Relaxed point defects in Nb9VO25 (I-4)

Each is one defect in a periodic cell, named by the atoms that it adds and removes. Nearby atoms may have rearranged, and its site needn't be the most stable one. Unless it was free, the lattice is the bulk crystal's, which may come from another functional.

Ti in place of one Nb atom (Nb53O150TiV6, charge -1), loosely relaxed in r2SCAN:
210
Lattice="7.895 7.895 9.5453 -7.895 7.895 9.5453 0 -15.7901 3.8181" pbc="T T T"
O -0.039 -0.072 1.897
O -0.128 -11.374 3.791
O -1.19 -8.709 3.841
O 1.19 -7.094 3.844
O 0.153 -4.44 3.795
Nb -1.688 -3.446 3.823
O 1.833 -0.801 3.798
Nb -0.002 0.007 3.8
O -1.839 0.808 3.802
O 0.797 1.833 3.775
O -0.809 -1.836 3.867
V -0.004 -7.899 4.774
O 1.788 -11.816 5.71
O 0.798 -9.086 5.71
O -0.807 -6.703 5.701
O 2.311 -5.417 5.718
O -1.785 -3.986 5.729
O 0.003 0.01 5.719
O -3.987 1.774 5.724
O 1.774 3.978 5.714
Nb -2.744 -6.074 5.758
Nb 1.683 -12.333 7.595
O -0.162 -11.356 7.615
Nb -1.821 -10.638 7.598
O 2.467 -10.215 7.636
O 3.908 -6.122 7.632
O -2.477 -5.581 7.642
Nb 1.817 -5.149 7.598
O 0.155 -4.434 7.609
Nb -1.688 -3.45 7.64
O -3.456 -2.779 7.618
O -0.806 -1.833 7.642
Nb 3.455 -1.676 7.628
O 1.836 -0.801 7.623
Nb -0.001 0.006 7.627
O -1.84 0.804 7.624
Nb -3.458 1.683 7.626
O 0.804 1.839 7.641
O -5.586 2.48 7.628
O 3.451 2.787 7.611
Nb 1.683 3.461 7.628
O -0.163 4.439 7.607
Nb -1.822 5.16 7.6
O 2.469 5.583 7.637
O -3.925 6.111 7.632
O -2.789 -12.34 7.658
O -1.2 -8.701 7.661
O 1.186 -7.085 7.661
O 2.779 -3.446 7.656
O -4.446 -0.162 7.668
O 4.438 0.166 7.665
Nb 5.155 1.832 7.676
O -2.786 3.448 7.656
V -0.007 -7.892 8.591
O 4.436 -10.674 9.514
O -2.323 -10.378 9.536
Nb -4.446 -9.581 9.533
O 0.797 -9.085 9.52
O -0.809 -6.7 9.522
Nb 4.438 -6.216 9.534
O 2.312 -5.412 9.535
O -4.448 -5.121 9.507
O -1.782 -3.979 9.543
Nb 6.076 -2.745 9.511
O 3.984 -1.781 9.544
O 0.002 0 9.543
O -3.986 1.774 9.544
Nb -6.084 2.754 9.511
O 1.773 3.983 9.542
O 4.429 5.129 9.523
O -2.323 5.41 9.537
Nb -4.449 6.225 9.534
O 0.797 6.719 9.526
O -6.066 7.095 9.534
Nb 2.732 -9.719 9.574
O 3.448 -8.054 9.563
O -3.458 -7.742 9.57
Nb -2.749 -6.076 9.578
O 5.11 -4.447 9.558
O -5.424 -2.322 9.56
O -6.709 0.808 9.57
O 5.415 2.32 9.552
O -5.117 4.446 9.566
Nb 6.234 4.519 9.554
Nb 2.732 6.083 9.578
O 7.084 6.106 9.555
O 3.448 7.749 9.567
O 3.909 -6.114 11.449
Nb 1.812 -5.155 11.417
O 0.154 -4.428 11.425
O -3.449 -2.769 11.425
O 5.593 -2.488 11.447
O -7.096 -1.193 11.427
O 1.842 -0.803 11.448
O -1.839 0.797 11.44
O 7.091 1.194 11.431
Nb -3.46 1.668 11.442
O -5.587 2.478 11.446
O 3.451 2.786 11.435
O -0.164 4.435 11.427
Nb -1.829 5.144 11.417
O -1.21 -8.703 11.48
O 1.17 -7.072 11.489
O -2.494 -5.57 11.457
O -6.103 -3.924 11.477
Nb -1.686 -3.45 11.461
O 2.781 -3.448 11.472
Nb -5.167 -1.837 11.504
O -0.801 -1.834 11.469
Nb 3.461 -1.684 11.45
O -4.45 -0.167 11.49
Nb 0.006 0.001 11.455
O 4.443 0.163 11.47
O 0.805 1.839 11.463
Nb 5.156 1.829 11.479
O -2.788 3.44 11.477
Nb 1.683 3.459 11.464
O 6.118 3.936 11.454
O 2.471 5.583 11.464
O -3.922 6.112 11.451
O -1.206 7.082 11.484
O 1.182 8.701 11.477
V -0.03 -7.878 12.422
V -0.01 7.89 12.406
O 6.071 -7.059 13.347
O -0.853 -6.705 13.334
Nb 4.444 -6.212 13.35
Nb 6.116 -2.766 13.327
Nb -6.083 2.739 13.326
O 0.796 6.701 13.34
O -0.806 9.082 13.342
Nb -7.826 -7.735 13.364
O -3.481 -7.731 13.383
O -7.056 -6 13.376
Nb -2.846 -6.026 13.393
O 2.311 -5.406 13.354
O -4.492 -5.091 13.353
Ti -6.21 -4.38 13.379
O 5.104 -4.437 13.382
O -1.795 -3.977 13.363
O -5.427 -2.329 13.373
O 3.987 -1.776 13.36
O -0.002 0.009 13.366
O -3.985 1.775 13.361
O 5.415 2.318 13.368
O 1.776 3.978 13.37
O -5.119 4.443 13.387
O 4.435 5.116 13.351
O -2.324 5.407 13.356
Nb 2.732 6.073 13.4
Nb -4.447 6.212 13.351
O 3.448 7.737 13.389
O -3.456 8.048 13.386
Nb 4.436 9.576 13.351
Nb -2.744 9.714 13.395
O 2.309 10.371 13.355
O -4.447 10.668 13.36
Nb 1.815 -5.157 15.235
O 0.154 -4.439 15.24
O -0.163 4.435 15.245
Nb -1.827 5.142 15.237
Nb 1.811 10.632 15.238
O 0.152 11.348 15.245
O 3.91 -6.115 15.268
O -2.488 -5.575 15.282
Nb -1.685 -3.457 15.284
O 2.779 -3.453 15.293
O -3.447 -2.772 15.261
O 5.59 -2.488 15.26
Nb -5.164 -1.84 15.294
O -0.798 -1.84 15.285
Nb 3.458 -1.687 15.255
O 1.839 -0.807 15.257
O -4.45 -0.168 15.287
Nb 0.003 -0.004 15.283
O 4.44 0.155 15.297
O -1.84 0.794 15.262
Nb -3.46 1.666 15.26
O 0.802 1.835 15.295
O 3.45 2.781 15.252
O -2.786 3.44 15.293
Nb 1.681 3.454 15.304
O 2.47 5.58 15.285
O -3.919 6.117 15.27
O -1.2 7.082 15.299
O 1.186 8.694 15.299
O -2.475 10.213 15.28
Nb -1.689 12.343 15.283
O 2.774 12.336 15.285
V -0.009 7.89 16.228
O -1.781 -3.988 17.18
O 3.98 -1.781 17.176
O 0.004 0.009 17.19
O 1.777 3.974 17.197
O -2.32 5.412 17.173
Nb 2.73 6.07 17.223
O 0.797 6.699 17.162
O -0.806 9.087 17.157
O -1.778 11.831 17.183
O -0.807 -1.838 19.061
O 1.834 -0.802 19.082
Nb 0 0.005 19.11
O -1.837 0.805 19.081
O -0.158 4.432 19.057
O -1.196 7.088 19.111
O 0.151 11.361 19.064
O 0.797 1.832 19.159
Nb 1.681 3.457 19.156
V -0.005 7.896 20.042
O -0.036 -0.075 21.01

Ru in place of one V atom (Nb27O75RuV2, charge -3), loosely relaxed in r2SCAN:
105
Lattice="0 0 -11.4544 7.895 -7.895 -5.7272 -7.895 -7.895 -5.7272" pbc="T T T"
Nb 0.009 -15.763 -19.111
O 0.75 -13.918 -19.111
O -2.707 -12.342 -19.07
Nb 1.634 -12.283 -19.104
O -0.165 -11.299 -19.132
Nb -1.851 -10.597 -19.11
O 1.781 -11.837 -17.191
O -2.264 -10.314 -17.159
Nb 2.7 -9.755 -17.154
Nb -4.434 -9.562 -17.158
O 0.743 -9.098 -17.172
O -6.076 -8.731 -17.172
O 3.371 -8.079 -17.152
O 4.403 -10.645 -17.145
Nb 0.007 -15.777 -15.285
O 0.812 -13.967 -15.274
Nb 1.784 -12.377 -15.253
O -2.79 -12.33 -15.261
Nb -1.812 -10.664 -15.259
O -0.162 -11.381 -15.238
O 2.382 -10.196 -15.23
O -3.931 -9.617 -15.247
O 3.874 -6.155 -15.246
O -2.417 -5.622 -15.241
O -1.152 -8.723 -14.98
O 1.152 -7.054 -15.019
V 0.011 -7.873 -14.062
O 4.481 -10.726 -13.471
O 6.08 -7.072 -13.459
O -4.511 -5.113 -13.479
O -2.46 -10.528 -13.38
Nb -4.459 -9.595 -13.356
O 3.557 -8.092 -13.35
Nb 4.449 -6.192 -13.355
O 2.433 -5.207 -13.378
O -1.839 -3.96 -13.352
O 1.802 -11.842 -13.344
Nb 2.83 -9.753 -13.32
O -6.042 -8.609 -13.317
O -3.456 -7.732 -13.307
Nb -2.807 -6.041 -13.329
O 0.882 -9.026 -13.034
O -0.814 -6.66 -13.05
O 1.824 -6.949 -11.603
O -0.176 -11.432 -11.488
Nb -1.905 -10.667 -11.468
O 2.643 -10.308 -11.469
O -1.394 -8.939 -11.501
O 7.767 -7.966 -11.461
Ru 0.079 -7.772 -11.483
O -2.673 -5.493 -11.471
O 0.126 -4.397 -11.475
Nb -1.68 -3.467 -11.455
O -0.855 -1.838 -11.461
O 0.822 -13.997 -11.408
O -2.808 -12.468 -11.372
Nb 1.596 -12.299 -11.45
O -3.97 -9.719 -11.45
O 4.115 -6.064 -11.437
Nb 1.826 -5.11 -11.443
O 2.915 -3.442 -11.406
O 0.934 -8.875 -10.046
O -0.838 -6.764 -10.048
O 1.732 -11.751 -9.558
Nb 2.546 -9.597 -9.555
O -6.061 -8.649 -9.572
O -3.441 -7.756 -9.552
Nb -2.504 -6.157 -9.555
O 4.415 -10.644 -9.541
O -2.391 -10.438 -9.513
Nb -4.426 -9.516 -9.538
O 3.538 -8.038 -9.501
Nb 4.45 -6.232 -9.517
O 2.351 -5.352 -9.507
O -4.431 -5.172 -9.535
O -1.758 -4.014 -9.55
O -0.017 -0.176 -9.54
O 6.112 -7.02 -9.42
O -1.186 -8.663 -7.683
O 0.143 -4.515 -7.666
O 2.378 -10.163 -7.643
O -3.925 -9.667 -7.625
O 1.176 -7.126 -7.641
O 3.882 -6.108 -7.604
O -2.405 -5.646 -7.637
Nb 1.832 -5.206 -7.639
Nb -1.624 -3.49 -7.632
O 2.655 -3.41 -7.591
O -0.768 -1.876 -7.605
V -0.021 -7.903 -6.677
Nb 7.882 -7.89 -5.741
O -3.434 -7.736 -5.719
O 6.043 -7.15 -5.714
O -0.801 -6.74 -5.719
Nb 4.401 -6.268 -5.69
Nb -2.783 -6.041 -5.709
O 2.269 -5.453 -5.698
O -4.464 -5.159 -5.698
O -1.804 -3.984 -5.733
O 2.73 -3.385 -3.866
Nb 1.813 -5.084 -3.789
O 0.136 -4.425 -3.774
Nb -1.779 -3.408 -3.809
O -0.827 -1.828 -3.822
O 0.005 -0.129 -1.905

Ru in place of one V atom (Nb27O75RuV2, charge -1, atomic moments summing to 1.9 μB), loosely relaxed in r2SCAN:
105
Lattice="0 0 -11.4544 7.895 -7.895 -5.7272 -7.895 -7.895 -5.7272" pbc="T T T"
O 0.775 -13.934 -19.074
O -2.735 -12.341 -19.066
Nb 1.633 -12.296 -19.084
O -0.158 -11.316 -19.108
Nb -1.846 -10.628 -19.104
O 1.808 -11.822 -17.18
O -2.26 -10.32 -17.159
Nb -4.399 -9.518 -17.159
O 0.765 -9.089 -17.179
O -6.052 -8.68 -17.181
O 3.397 -8.058 -17.15
O 4.416 -10.637 -17.144
Nb 2.701 -9.731 -17.146
Nb 0.01 -15.776 -15.357
O 0.82 -13.972 -15.277
O -2.777 -12.348 -15.268
O -0.146 -11.381 -15.254
Nb -1.801 -10.683 -15.267
O -3.893 -9.62 -15.253
O 7.789 -7.941 -15.297
O 3.895 -6.155 -15.253
Nb 1.793 -12.38 -15.249
O 2.385 -10.181 -15.227
O -2.387 -5.617 -15.229
O -1.139 -8.718 -15.015
O 1.152 -7.076 -15.013
V 0.008 -7.896 -14.076
O 4.501 -10.678 -13.469
O -4.49 -5.099 -13.46
O -2.402 -10.519 -13.366
Nb -4.433 -9.6 -13.356
O -6.042 -8.645 -13.391
Nb -7.856 -7.889 -13.445
O 6.063 -7.1 -13.394
Nb 4.455 -6.222 -13.359
O 2.385 -5.261 -13.368
O 1.812 -11.828 -13.34
Nb 2.839 -9.764 -13.313
O 3.466 -8.063 -13.316
O -3.466 -7.721 -13.321
Nb -2.818 -6.033 -13.313
O -1.809 -3.961 -13.339
O 0.817 -9.056 -13.011
O -0.801 -6.735 -13.011
O -0.169 -11.425 -11.475
Nb -1.851 -10.739 -11.457
O 2.637 -10.306 -11.46
O -1.573 -8.847 -11.536
O 7.769 -7.961 -11.487
O 1.58 -6.945 -11.503
O 4.016 -6.071 -11.451
O -2.631 -5.496 -11.458
Nb 1.859 -5.053 -11.474
O 0.167 -4.388 -11.477
O 0.841 -13.979 -11.449
O -2.935 -12.357 -11.401
Nb 1.716 -12.341 -11.439
O -4.016 -9.705 -11.445
Ru 0.007 -7.902 -11.391
Nb -1.699 -3.445 -11.442
O 2.905 -3.4 -11.392
O -0.826 -1.829 -11.435
O 0.83 -9.006 -9.995
O -0.824 -6.81 -9.988
O 1.742 -11.784 -9.547
O 4.406 -10.629 -9.521
O -2.346 -10.428 -9.53
Nb 2.54 -9.615 -9.543
Nb -4.432 -9.536 -9.542
O -6.067 -8.676 -9.526
O 3.444 -8.03 -9.535
O -3.449 -7.75 -9.534
O 6.069 -7.072 -9.513
Nb -2.518 -6.171 -9.542
Nb 4.44 -6.235 -9.546
O 2.35 -5.341 -9.53
O -4.413 -5.162 -9.526
O -1.742 -4.024 -9.549
O -1.179 -8.678 -7.659
O 7.796 -7.959 -7.658
O 1.188 -7.13 -7.668
Nb 1.842 -5.197 -7.66
O 0.157 -4.505 -7.657
O 2.39 -10.162 -7.632
O -3.901 -9.659 -7.618
O 3.896 -6.122 -7.619
O -2.387 -5.637 -7.633
Nb -1.606 -3.485 -7.635
O 2.703 -3.426 -7.609
O -0.738 -1.879 -7.646
V 0.003 -7.904 -6.699
Nb -7.883 -7.888 -5.81
O -3.384 -7.724 -5.701
O 6.064 -7.057 -5.732
O -0.753 -6.711 -5.728
Nb 4.41 -6.26 -5.704
Nb -2.678 -6.054 -5.693
O 2.254 -5.463 -5.708
O -4.418 -5.161 -5.697
O -1.809 -3.964 -5.73
Nb 1.804 -5.096 -3.818
O 0.138 -4.428 -3.806
Nb -1.78 -3.392 -3.795
O 2.754 -3.414 -3.814
O -0.809 -1.834 -3.812

Ru in place of one V atom (Nb27O75RuV2, charge +3), loosely relaxed in r2SCAN:
105
Lattice="0 0 -11.4544 7.895 -7.895 -5.7272 -7.895 -7.895 -5.7272" pbc="T T T"
O 0.794 -13.949 -19.118
O -2.809 -12.329 -19.09
Nb 1.661 -12.346 -19.084
O -0.164 -11.345 -19.108
Nb -1.828 -10.636 -19.12
O 1.761 -11.825 -17.167
O 4.484 -10.688 -17.202
O -2.358 -10.385 -17.2
Nb -4.389 -9.362 -17.209
O 0.833 -9.08 -17.177
O -6.004 -8.551 -17.212
Nb 2.718 -9.823 -17.143
O 3.407 -8.117 -17.12
O -0.219 -11.279 -15.325
Nb -1.927 -10.611 -15.306
O 2.475 -10.253 -15.251
O -3.932 -9.662 -15.282
O -1.209 -8.715 -15.277
O -7.761 -7.908 -15.314
O 1.186 -7.048 -15.269
O 3.922 -6.129 -15.282
O -2.484 -5.535 -15.257
O 0.618 -13.891 -15.239
O -2.784 -12.395 -15.245
Nb 1.46 -12.274 -15.236
V -0.004 -7.88 -14.374
Nb 7.875 -7.891 -13.459
O 4.42 -10.709 -13.366
O -2.318 -10.371 -13.357
Nb -4.46 -9.561 -13.365
O 0.809 -9.046 -13.403
O -6.072 -8.733 -13.355
O 6.066 -7.08 -13.366
O -0.817 -6.725 -13.395
Nb 4.442 -6.212 -13.368
O 2.319 -5.425 -13.356
O -4.441 -5.086 -13.37
O -1.721 -3.986 -13.355
O 1.704 -11.794 -13.347
Nb 2.741 -9.713 -13.328
O 3.462 -8.053 -13.334
O -3.463 -7.735 -13.347
Nb -2.762 -6.067 -13.339
O -2.713 -12.509 -11.452
Nb -1.967 -10.853 -11.481
O -3.867 -9.687 -11.458
O -1.207 -8.581 -11.455
O -7.771 -7.889 -11.491
O 3.869 -6.096 -11.458
Nb 1.946 -4.934 -11.483
O 2.715 -3.293 -11.466
O 0.642 -13.878 -11.441
Nb 1.587 -12.316 -11.438
O -0.165 -11.191 -11.428
O 2.448 -10.165 -11.425
O 1.219 -7.208 -11.44
O -2.468 -5.608 -11.431
O 0.154 -4.573 -11.425
Nb -1.63 -3.464 -11.449
O -0.698 -1.883 -11.443
Ru -0.003 -7.891 -10.495
O -2.272 -10.351 -9.572
Nb -4.428 -9.478 -9.556
O -5.993 -8.573 -9.589
O 3.307 -8.053 -9.566
Nb 7.862 -7.885 -9.64
O -3.3 -7.731 -9.581
O 5.989 -7.225 -9.587
O -0.698 -6.673 -9.553
Nb 4.415 -6.262 -9.558
O 2.28 -5.435 -9.572
O 1.785 -11.762 -9.54
O 4.596 -10.612 -9.539
Nb 2.949 -9.844 -9.514
O 0.679 -9.103 -9.539
Nb -2.963 -5.931 -9.524
O -4.623 -5.193 -9.536
O -1.805 -4.02 -9.544
O -3.906 -9.607 -7.651
O -7.755 -7.915 -7.675
Nb 1.819 -5.127 -7.664
O 0.155 -4.416 -7.66
O -0.845 -1.81 -7.662
O 2.465 -10.213 -7.641
O -1.167 -8.702 -7.596
O 1.149 -7.074 -7.609
O 3.896 -6.185 -7.647
O -2.482 -5.566 -7.647
O 2.82 -3.475 -7.628
Nb -1.686 -3.438 -7.634
V -0.007 -7.879 -6.627
Nb 7.871 -7.891 -5.822
O 6.008 -7.236 -5.779
Nb 4.358 -6.42 -5.76
O -3.389 -7.68 -5.689
O -0.836 -6.675 -5.738
Nb -2.764 -5.958 -5.698
O 2.351 -5.424 -5.745
O -4.512 -5.107 -5.746
O -1.773 -3.96 -5.72
O 0.213 -4.477 -3.86
Nb 1.936 -5.121 -3.849
Nb -1.483 -3.515 -3.791
O 2.799 -3.399 -3.807
O -0.68 -1.868 -3.805

Ru in place of one V atom (Nb27O75RuV2, charge -2, atomic moments summing to 1 μB), loosely relaxed in r2SCAN:
105
Lattice="0 0 -11.4544 7.895 -7.895 -5.7272 -7.895 -7.895 -5.7272" pbc="T T T"
Nb 0.01 -15.767 -19.129
O 0.751 -13.923 -19.095
Nb 1.629 -12.286 -19.096
O -0.158 -11.302 -19.126
Nb -1.848 -10.606 -19.108
O -2.703 -12.354 -19.042
O 1.794 -11.826 -17.19
O 4.397 -10.653 -17.153
O -2.257 -10.304 -17.161
Nb 2.699 -9.726 -17.158
Nb -4.413 -9.536 -17.159
O 0.758 -9.09 -17.183
O -6.057 -8.696 -17.176
O 3.404 -8.062 -17.162
Nb 0.007 -15.777 -15.307
O 0.803 -13.963 -15.278
O -2.765 -12.358 -15.3
Nb 1.788 -12.378 -15.26
Nb -1.806 -10.672 -15.263
O -3.911 -9.625 -15.25
O 3.899 -6.153 -15.253
O -0.148 -11.37 -15.25
O 2.387 -10.183 -15.237
O -2.4 -5.618 -15.241
O -1.148 -8.711 -15.006
O 1.154 -7.076 -15.01
V 0.006 -7.892 -14.068
O 4.492 -10.695 -13.476
O -4.504 -5.106 -13.472
O -2.422 -10.546 -13.385
Nb -4.45 -9.588 -13.352
O -6.04 -8.626 -13.358
O 6.068 -7.105 -13.422
Nb 4.445 -6.199 -13.353
O 2.426 -5.239 -13.384
O 1.812 -11.841 -13.348
Nb 2.833 -9.758 -13.325
O 3.489 -8.071 -13.327
O -3.463 -7.723 -13.329
Nb -2.817 -6.035 -13.324
O -1.822 -3.961 -13.35
O 0.83 -9.07 -13.026
O -0.815 -6.71 -13.027
Nb -0.002 -15.77 -11.489
O -0.16 -11.424 -11.482
Nb -1.843 -10.703 -11.464
O 2.644 -10.312 -11.472
O -4.01 -9.709 -11.451
O -1.589 -8.873 -11.514
Ru 0.012 -7.89 -11.457
O 1.608 -6.906 -11.54
O -2.651 -5.493 -11.47
Nb 1.844 -5.07 -11.465
O 0.16 -4.365 -11.476
Nb -1.704 -3.445 -11.454
O -0.877 -1.812 -11.456
O 0.834 -13.977 -11.426
O -2.942 -12.36 -11.409
Nb 1.707 -12.331 -11.447
O 4.035 -6.092 -11.448
O 2.937 -3.417 -11.424
O 0.856 -8.981 -10.042
O -0.828 -6.801 -10.035
O 1.744 -11.775 -9.556
Nb 2.532 -9.609 -9.557
Nb -2.505 -6.176 -9.562
O -1.75 -4.017 -9.559
O -0.018 -0.153 -9.554
O 4.404 -10.633 -9.535
O -2.368 -10.462 -9.517
Nb -4.429 -9.536 -9.546
O -6.057 -8.661 -9.537
O 3.463 -8.032 -9.532
O -3.442 -7.753 -9.542
O 6.083 -7.072 -9.475
Nb 4.439 -6.233 -9.537
O 2.365 -5.326 -9.518
O -4.424 -5.171 -9.539
O -1.172 -8.662 -7.683
O 1.191 -7.135 -7.672
Nb 1.843 -5.189 -7.655
O 0.148 -4.515 -7.67
O 2.382 -10.159 -7.642
O -3.902 -9.659 -7.627
O 3.897 -6.118 -7.62
O -2.395 -5.64 -7.644
Nb -1.613 -3.487 -7.643
O 2.677 -3.417 -7.596
O -0.757 -1.88 -7.627
V 0.004 -7.9 -6.704
O -3.388 -7.727 -5.718
O 6.077 -7.05 -5.716
O -0.755 -6.71 -5.733
Nb 4.408 -6.233 -5.699
Nb -2.689 -6.06 -5.709
O 2.258 -5.471 -5.705
O -4.427 -5.165 -5.703
O -1.806 -3.971 -5.737
O -0.072 -0.106 -5.741
Nb 1.805 -5.099 -3.806
O 0.134 -4.431 -3.788
Nb -1.784 -3.399 -3.807
O 2.735 -3.404 -3.844
O -0.822 -1.833 -3.814
O -0.009 -0.121 -1.91

Ru in place of one V atom (Nb27O75RuV2, atomic moments summing to 2.8 μB), loosely relaxed in r2SCAN:
105
Lattice="0 0 -11.4544 7.895 -7.895 -5.7272 -7.895 -7.895 -5.7272" pbc="T T T"
O 0.773 -13.937 -19.082
Nb 1.612 -12.296 -19.084
O -0.16 -11.323 -19.12
Nb -1.853 -10.627 -19.116
O -2.745 -12.342 -19.05
O 1.801 -11.818 -17.181
O 4.414 -10.649 -17.167
O -2.263 -10.315 -17.168
Nb -4.406 -9.522 -17.164
O 0.774 -9.09 -17.211
O -6.057 -8.686 -17.182
Nb 2.713 -9.728 -17.142
O 3.404 -8.057 -17.144
O 0.805 -13.958 -15.277
Nb 1.753 -12.366 -15.252
O -2.755 -12.342 -15.255
O -0.139 -11.356 -15.269
Nb -1.804 -10.667 -15.283
O -3.889 -9.63 -15.256
O 7.775 -7.954 -15.306
O 3.891 -6.146 -15.253
O 2.382 -10.163 -15.226
O -2.381 -5.634 -15.228
O -1.143 -8.701 -15.059
O 1.153 -7.092 -15.059
V 0.003 -7.894 -14.115
Nb -7.862 -7.892 -13.463
O 4.496 -10.668 -13.432
O -2.375 -10.48 -13.366
Nb -4.436 -9.591 -13.361
O -6.042 -8.64 -13.403
O 6.06 -7.103 -13.397
Nb 4.457 -6.222 -13.359
O 2.363 -5.297 -13.366
O -4.49 -5.112 -13.441
O 1.799 -11.813 -13.348
Nb 2.847 -9.762 -13.319
O 3.451 -8.056 -13.315
O -3.453 -7.728 -13.32
Nb -2.834 -6.03 -13.318
O -1.797 -3.978 -13.35
O 0.774 -8.984 -12.98
O -0.77 -6.805 -12.984
O -0.168 -11.415 -11.477
Nb -1.856 -10.738 -11.47
O 2.596 -10.288 -11.455
O 7.771 -7.952 -11.493
O -2.598 -5.509 -11.455
Nb 1.863 -5.058 -11.476
O 0.166 -4.401 -11.473
O -0.823 -1.832 -11.458
O 0.844 -13.978 -11.449
O -2.93 -12.354 -11.4
Nb 1.712 -12.34 -11.442
O -4.015 -9.701 -11.446
O -1.575 -8.835 -11.429
O 1.579 -6.959 -11.422
O 4.012 -6.077 -11.445
Nb -1.687 -3.444 -11.447
O 2.902 -3.407 -11.397
Ru 0.007 -7.906 -11.205
O 0.807 -9.04 -9.967
O -0.801 -6.769 -9.961
Nb -7.879 -7.885 -9.644
O 1.757 -11.796 -9.546
O 4.423 -10.636 -9.538
O -2.372 -10.451 -9.529
Nb 2.643 -9.656 -9.532
Nb -4.44 -9.562 -9.546
O -6.055 -8.658 -9.535
O 3.439 -8.034 -9.517
O -3.438 -7.746 -9.523
O 6.062 -7.09 -9.522
Nb 4.452 -6.221 -9.546
Nb -2.611 -6.137 -9.535
O 2.368 -5.327 -9.528
O -4.424 -5.153 -9.538
O -1.757 -3.998 -9.548
O -1.171 -8.685 -7.69
O 7.795 -7.949 -7.668
O 1.186 -7.122 -7.689
Nb 1.849 -5.19 -7.665
O 0.156 -4.502 -7.662
O 2.404 -10.162 -7.646
O -3.903 -9.656 -7.621
O 3.898 -6.122 -7.62
O -2.406 -5.632 -7.647
Nb -1.592 -3.485 -7.633
O 2.713 -3.424 -7.602
O -0.738 -1.879 -7.635
V 0.004 -7.905 -6.725
Nb -7.881 -7.884 -5.825
O -0.767 -6.714 -5.76
O -3.401 -7.722 -5.699
O 6.066 -7.057 -5.736
Nb 4.416 -6.258 -5.708
Nb -2.686 -6.06 -5.69
O 2.258 -5.462 -5.713
O -4.413 -5.141 -5.717
O -1.798 -3.974 -5.727
Nb 1.809 -5.121 -3.826
O 0.135 -4.452 -3.811
Nb -1.731 -3.414 -3.8
O 2.733 -3.42 -3.802
O -0.785 -1.85 -3.815

Ru in place of one V atom (Nb27O75RuV2, charge +2, atomic moments summing to 0.9 μB), loosely relaxed in r2SCAN:
105
Lattice="0 0 -11.4544 7.895 -7.895 -5.7272 -7.895 -7.895 -5.7272" pbc="T T T"
O 0.835 -13.973 -19.098
O -2.811 -12.321 -19.06
Nb 1.687 -12.345 -19.09
O -0.156 -11.372 -19.114
Nb -1.816 -10.653 -19.118
O 1.783 -11.821 -17.177
O 4.492 -10.667 -17.202
O -2.342 -10.362 -17.194
Nb 2.745 -9.796 -17.153
Nb -4.379 -9.414 -17.204
O 0.828 -9.094 -17.203
O -6.022 -8.585 -17.202
Nb -7.88 -7.899 -17.18
O 3.409 -8.089 -17.133
O 0.716 -13.927 -15.25
O -2.783 -12.371 -15.251
O -0.196 -11.318 -15.322
Nb -1.902 -10.642 -15.302
O 2.474 -10.238 -15.262
O -3.922 -9.67 -15.278
O -1.188 -8.727 -15.253
O 7.772 -7.886 -15.275
O 1.195 -7.074 -15.253
O 3.922 -6.113 -15.275
O -2.47 -5.557 -15.264
Nb 1.523 -12.282 -15.25
V 0.004 -7.902 -14.338
O 1.735 -11.807 -13.359
O 4.443 -10.692 -13.39
O -2.327 -10.37 -13.359
Nb -4.443 -9.578 -13.363
O 0.816 -9.068 -13.376
O -6.066 -8.703 -13.359
Nb -7.88 -7.896 -13.364
O 6.066 -7.063 -13.352
O -0.811 -6.733 -13.379
Nb 4.454 -6.218 -13.36
O 2.32 -5.411 -13.358
O -4.431 -5.091 -13.393
O -1.73 -3.986 -13.362
Nb 2.756 -9.713 -13.336
O 3.462 -8.049 -13.341
O -3.467 -7.737 -13.349
Nb -2.743 -6.079 -13.34
O -2.749 -12.445 -11.455
Nb -1.922 -10.807 -11.477
O -3.888 -9.682 -11.454
O 7.782 -7.893 -11.454
O 3.882 -6.102 -11.451
Nb 1.929 -4.982 -11.477
Nb -1.623 -3.465 -11.45
O 2.731 -3.324 -11.454
O 0.728 -13.92 -11.434
Nb 1.638 -12.325 -11.446
O -0.156 -11.262 -11.444
O 2.498 -10.204 -11.446
O -1.238 -8.659 -11.423
O 1.242 -7.133 -11.417
O -2.491 -5.592 -11.449
O 0.157 -4.548 -11.443
O -0.686 -1.893 -11.438
Ru 0.002 -7.898 -10.498
O -2.307 -10.386 -9.554
Nb -4.424 -9.531 -9.553
O 0.773 -9.139 -9.584
O -6.014 -8.598 -9.564
O 3.354 -8.051 -9.555
O -3.359 -7.737 -9.564
O 6.012 -7.173 -9.565
O -0.766 -6.66 -9.578
Nb 4.433 -6.269 -9.552
O 2.302 -5.397 -9.553
O -1.788 -4.01 -9.55
O 1.796 -11.784 -9.547
O 4.571 -10.629 -9.547
Nb 2.919 -9.822 -9.523
Nb -7.879 -7.898 -9.546
Nb -2.908 -5.969 -9.527
O -4.555 -5.15 -9.547
Nb 1.819 -5.151 -7.664
O 0.156 -4.441 -7.653
O 2.485 -10.223 -7.641
O -3.912 -9.622 -7.642
O -1.162 -8.715 -7.626
O 7.774 -7.892 -7.637
O 1.168 -7.086 -7.622
O 3.907 -6.16 -7.641
O -2.477 -5.572 -7.643
O 2.795 -3.452 -7.612
Nb -1.671 -3.444 -7.641
O -0.794 -1.84 -7.649
V 0.001 -7.901 -6.662
O -4.478 -5.115 -5.751
O -3.416 -7.696 -5.689
O 6.019 -7.184 -5.747
O -0.826 -6.708 -5.748
Nb 4.394 -6.377 -5.748
Nb -2.732 -5.991 -5.702
O 2.336 -5.419 -5.738
O -1.775 -3.974 -5.725
O 0.198 -4.494 -3.86
Nb 1.905 -5.163 -3.847
Nb -1.509 -3.507 -3.799
O 2.771 -3.405 -3.799
O -0.671 -1.886 -3.804
